Relaxed structures: P-62m TaN(10-11) on Fm-3m ZrN(100)

4 cells of TaN(10-11) on 10 of ZrN(100), with [10-1-2] along [01-2]; the film is strained by −1.4% and −4.3% in the plane and +2.1% along its normal. The learned potential PET-MAD placed the film on the substrate, for up to three pairs of terminations. DFT then relaxed up to 6 Å on each side of the interface, with the rest of the substrate held and the rest of the film rigid, and the same atoms of each slab alone.

The interface (120 N, 60 Ta and 60 Zr atoms), relaxed in r2SCAN+rVV10:
240
Lattice="3.2387 9.716 0 -9.716 3.2387 0 0 0 40.32" pbc="T T F"
N -9.712 3.24 7.444
N -6.473 3.24 7.444
N -3.234 3.24 7.444
N 0.004 3.24 7.444
N -6.473 6.478 7.444
N -3.234 6.478 7.444
N 0.004 6.478 7.444
N -6.473 9.717 7.444
N -3.234 9.717 7.444
N 0.004 9.717 7.444
Zr -4.856 1.62 7.648
Zr -1.618 1.62 7.648
Zr -8.095 4.858 7.648
Zr -4.856 4.858 7.648
Zr -1.618 4.858 7.648
Zr -8.095 8.097 7.648
Zr -4.857 8.097 7.648
Zr -1.618 8.097 7.648
Zr 1.621 8.097 7.648
Zr -4.856 11.336 7.648
N -4.856 1.619 9.8
N -1.617 1.619 9.8
Zr -6.478 3.237 9.832
Zr -3.239 3.237 9.832
Zr -0.001 3.238 9.832
N -8.095 4.857 9.8
N -4.856 4.857 9.8
N -1.617 4.857 9.8
Zr -6.478 6.476 9.832
Zr -3.239 6.476 9.832
Zr -0.001 6.476 9.832
N -8.095 8.096 9.8
N -4.856 8.096 9.8
N -1.617 8.096 9.8
N 1.621 8.096 9.8
Zr -6.478 9.715 9.832
Zr -3.239 9.715 9.832
Zr 0 9.715 9.832
Zr 3.238 9.715 9.832
N -4.856 11.335 9.8
N 0 0 12.109
Zr -4.858 1.619 12.109
Zr -1.619 1.619 12.109
N -6.477 3.239 12.109
N -3.239 3.239 12.109
N 0 3.239 12.109
Zr -8.097 4.858 12.109
Zr -4.858 4.858 12.109
Zr -1.619 4.858 12.109
Zr 1.619 4.858 12.109
N -6.477 6.477 12.109
N -3.239 6.477 12.109
N 0 6.477 12.109
Zr -4.858 8.097 12.109
Zr -1.619 8.097 12.109
Zr 1.619 8.097 12.109
N -6.477 9.716 12.109
N -3.239 9.716 12.109
N 0 9.716 12.109
Zr -4.858 11.335 12.109
Zr 0 0 14.399
N -4.858 1.619 14.399
N -1.619 1.619 14.399
Zr -6.477 3.239 14.399
Zr -3.239 3.239 14.399
Zr 0 3.239 14.399
N -8.097 4.858 14.399
N -4.858 4.858 14.399
N -1.619 4.858 14.399
N 1.619 4.858 14.399
Zr -6.477 6.477 14.399
Zr -3.239 6.477 14.399
Zr 0 6.477 14.399
N -4.858 8.097 14.399
N -1.619 8.097 14.399
N 1.619 8.097 14.399
Zr -6.477 9.716 14.399
Zr -3.239 9.716 14.399
Zr 0 9.716 14.399
N -4.858 11.335 14.399
Zr 1.622 8.112 16.629
Zr -4.852 1.624 16.742
Zr -1.62 1.641 16.71
N -6.458 3.239 16.731
N -0.003 3.235 16.726
Zr -1.642 4.84 16.681
Zr -8.079 4.869 16.678
Zr -4.87 4.869 16.735
N -6.471 6.497 16.658
N -0.011 6.467 16.729
Zr -8.084 8.077 16.652
Zr -4.859 8.081 16.742
Zr -1.643 8.088 16.726
N -6.467 9.711 16.69
N -0.002 9.719 16.727
Zr -4.834 11.343 16.683
N 0.004 0.021 16.756
N -3.25 3.236 16.784
N -3.238 6.485 16.774
N -3.238 9.7 16.799
N -8.06 4.835 18.824
N -4.984 4.976 18.841
N -8.068 8.135 18.821
N 1.645 8.089 18.802
N -4.934 11.411 18.832
N -1.612 1.567 18.94
N -1.55 4.861 18.861
Zr 0.026 6.408 18.931
Zr -6.563 9.762 18.92
N -1.64 11.258 18.938
Zr -0.004 0.004 19.024
Zr -6.495 3.321 19.038
N -4.887 8.15 19.034
Zr 0.023 9.685 19.037
Zr 0.08 3.253 19.067
Zr -3.239 6.347 19.146
N -1.569 8.023 19.115
Zr -3.187 3.235 19.32
Zr -3.231 9.695 19.291
Zr -6.517 6.561 19.632
N -3.444 4.764 20.996
N -8.344 6.449 21.001
N 0.444 9.022 21.092
N -4.174 10.391 21.105
Ta -1.098 7.729 21.485
Ta -0.115 1.945 21.666
Ta -5.031 3.605 21.691
Ta -5.714 9.183 21.659
N 3.062 9.615 21.777
N -5.867 7.137 21.915
Ta -4.75 12.147 21.942
Ta 0.83 4.929 21.954
N -1.041 5.618 21.979
Ta -3.985 6.466 22.031
Ta -0.043 10.64 22.088
N -1.897 11.288 22.122
Ta 1.881 7.947 22.256
Ta -2.124 3.932 22.376
Ta -7.042 5.508 22.425
Ta -2.954 9.587 22.494
N -7.441 9.182 22.94
N -1.765 1.896 23.006
N -6.679 3.506 23.046
N -2.603 7.558 23.021
N 0.11 7.532 23.424
N -3.917 3.443 23.517
N -8.819 5.061 23.512
N -4.75 9.094 23.544
Ta -0.606 0.485 24.043
Ta -1.39 6.191 24.036
Ta -5.463 2.144 24.124
Ta -6.282 7.78 24.051
N 2.523 8.18 24.422
Ta 0.39 3.509 24.469
N -1.505 4.154 24.488
Ta -4.46 5.116 24.482
N -6.373 5.755 24.507
Ta -0.413 9.16 24.486
Ta -5.284 10.788 24.467
N -2.316 9.81 24.558
Ta 1.393 6.506 24.841
Ta -2.641 2.456 24.89
Ta -7.528 4.07 24.903
Ta -3.459 8.113 24.911
N -3.044 6.146 25.469
N -7.91 7.771 25.458
N 1.004 10.188 25.463
N -3.878 11.812 25.487
N -4.411 2.025 26.002
N -9.292 3.639 25.976
N -0.364 6.079 25.972
N -5.237 7.692 25.98
Ta -1.886 4.746 26.544
Ta 2.154 8.78 26.54
Ta -6.753 6.361 26.555
Ta -2.703 10.411 26.57
Ta -0.085 2.074 26.967
N -1.977 2.701 26.966
Ta -4.943 3.693 26.967
N -6.835 4.32 26.966
N 2.072 6.749 26.966
Ta -0.895 7.742 26.967
N -2.786 8.369 26.966
Ta -5.753 9.361 26.967
Ta 0.916 5.07 27.377
Ta -3.942 6.689 27.377
Ta 0.106 10.738 27.377
Ta -4.752 12.357 27.377
N -3.53 4.708 27.948
N -8.388 6.327 27.948
N 0.518 8.756 27.948
N -4.34 10.375 27.948
N -0.854 4.648 28.47
N -5.712 6.267 28.47
N -1.663 10.316 28.47
N -6.521 11.935 28.47
Ta -2.366 3.309 29.049
Ta -7.224 4.928 29.049
Ta 1.682 7.357 29.049
Ta -3.176 8.977 29.049
Ta -0.581 0.626 29.47
N -2.471 1.283 29.463
Ta -5.439 2.245 29.47
N -7.329 2.903 29.463
N 1.577 5.332 29.463
Ta -1.391 6.293 29.47
N -3.281 6.951 29.463
Ta -6.249 7.913 29.47
Ta 0.443 3.641 29.857
Ta -4.415 5.261 29.857
Ta -0.366 9.309 29.857
Ta -5.224 10.928 29.857
N -4.013 3.284 30.431
N -8.871 4.904 30.431
N 0.036 7.332 30.431
N -4.822 8.952 30.431
N -1.335 3.244 30.94
N -6.193 4.863 30.94
N -2.145 8.911 30.94
N -7.003 10.531 30.94
Ta -2.854 1.811 31.564
Ta -7.712 3.43 31.564
Ta 1.195 5.859 31.564
Ta -3.663 7.479 31.564
Ta -1.83 4.939 31.949
Ta -6.688 6.559 31.949
Ta 2.218 8.988 31.949
Ta -2.64 10.607 31.949
N 1.11 3.851 32.04
N -3.748 5.471 32.04
N 0.3 9.519 32.04
N -4.558 11.138 32.04
Ta -0.029 2.155 32.236
Ta -4.888 3.775 32.236
Ta -0.839 7.823 32.236
Ta -5.697 9.443 32.236
N -4.511 1.949 32.861
N -9.369 3.568 32.861
N -0.463 5.997 32.861
N -5.321 7.616 32.861

The strained slab of P-62m TaN(10-11) alone (60 N and 60 Ta atoms), relaxed in r2SCAN+rVV10:
120
Lattice="3.2387 9.716 0 -9.716 3.2387 0 0 0 25.6" pbc="T T F"
N -3.487 4.811 6.919
N -8.345 6.43 6.919
N 0.561 8.859 6.919
N -4.296 10.479 6.919
Ta -0.03 1.968 7.502
Ta -4.889 3.587 7.502
Ta -0.84 7.636 7.502
Ta -5.698 9.255 7.502
Ta 0.911 4.867 7.85
N -0.957 5.573 7.794
Ta -3.947 6.486 7.85
N -5.814 7.193 7.794
N 3.092 9.622 7.794
Ta 0.101 10.535 7.85
N -1.766 11.241 7.794
Ta -4.757 12.154 7.85
Ta -2.096 3.905 8.185
Ta -6.954 5.524 8.185
Ta 1.952 7.953 8.185
Ta -2.906 9.572 8.185
N -1.726 1.874 8.848
N -6.584 3.493 8.848
N -2.536 7.542 8.848
N -7.394 9.161 8.848
N -3.893 3.441 9.329
N -8.751 5.06 9.329
N 0.156 7.489 9.329
N -4.702 9.108 9.329
Ta -0.557 0.482 9.898
Ta -5.415 2.102 9.898
Ta -1.366 6.15 9.898
Ta -6.224 7.769 9.898
Ta 0.431 3.486 10.31
N -1.474 4.118 10.31
Ta -4.427 5.105 10.31
N -6.332 5.737 10.31
N 2.574 8.166 10.31
Ta -0.379 9.154 10.31
N -2.284 9.786 10.31
Ta -5.237 10.773 10.31
Ta -2.605 2.434 10.716
Ta -7.463 4.054 10.716
Ta 1.444 6.483 10.716
Ta -3.414 8.102 10.716
N -3.008 6.127 11.302
N -7.866 7.747 11.302
N 1.04 10.176 11.302
N -3.818 11.795 11.302
N -4.378 2.007 11.812
N -9.236 3.627 11.812
N -0.329 6.056 11.812
N -5.187 7.675 11.812
Ta -1.849 4.723 12.381
Ta -6.707 6.342 12.381
Ta 2.199 8.771 12.381
Ta -2.659 10.39 12.381
Ta -0.045 2.055 12.797
N -1.936 2.682 12.797
Ta -4.903 3.674 12.797
N -6.794 4.301 12.797
N 2.112 6.73 12.797
Ta -0.854 7.722 12.797
N -2.746 8.349 12.797
Ta -5.712 9.342 12.797
Ta 0.956 5.051 13.207
Ta -3.902 6.67 13.207
Ta 0.147 10.718 13.207
Ta -4.711 12.338 13.207
N -3.49 4.688 13.779
N -8.348 6.308 13.779
N 0.559 8.737 13.779
N -4.299 10.356 13.779
N -0.813 4.629 14.3
N -5.671 6.248 14.3
N -1.623 10.297 14.3
N -6.481 11.916 14.3
Ta -2.326 3.29 14.879
Ta -7.184 4.909 14.879
Ta 1.723 7.338 14.879
Ta -3.135 8.957 14.879
Ta -0.54 0.606 15.3
N -2.43 1.264 15.293
Ta -5.398 2.226 15.3
N -7.288 2.884 15.293
N 1.618 5.313 15.293
Ta -1.35 6.274 15.3
N -3.24 6.932 15.293
Ta -6.208 7.893 15.3
Ta 0.484 3.622 15.687
Ta -4.374 5.241 15.687
Ta -0.326 9.29 15.687
Ta -5.184 10.909 15.687
N -3.972 3.265 16.261
N -8.83 4.884 16.261
N 0.076 7.313 16.261
N -4.782 8.933 16.261
N -1.295 3.224 16.77
N -6.153 4.844 16.77
N -2.105 8.892 16.77
N -6.963 10.511 16.77
Ta -2.813 1.792 17.394
Ta -7.671 3.411 17.394
Ta 1.235 5.84 17.394
Ta -3.623 7.46 17.394
Ta -1.79 4.92 17.78
Ta -6.648 6.539 17.78
Ta 2.259 8.968 17.78
Ta -2.599 10.588 17.78
N 1.15 3.832 17.87
N -3.708 5.451 17.87
N 0.341 9.5 17.87
N -4.517 11.119 17.87
Ta 0.011 2.136 18.067
Ta -4.847 3.756 18.067
Ta -0.799 7.804 18.067
Ta -5.657 9.423 18.067
N -4.471 1.93 18.691
N -9.329 3.549 18.691
N -0.422 5.978 18.691
N -5.28 7.597 18.691
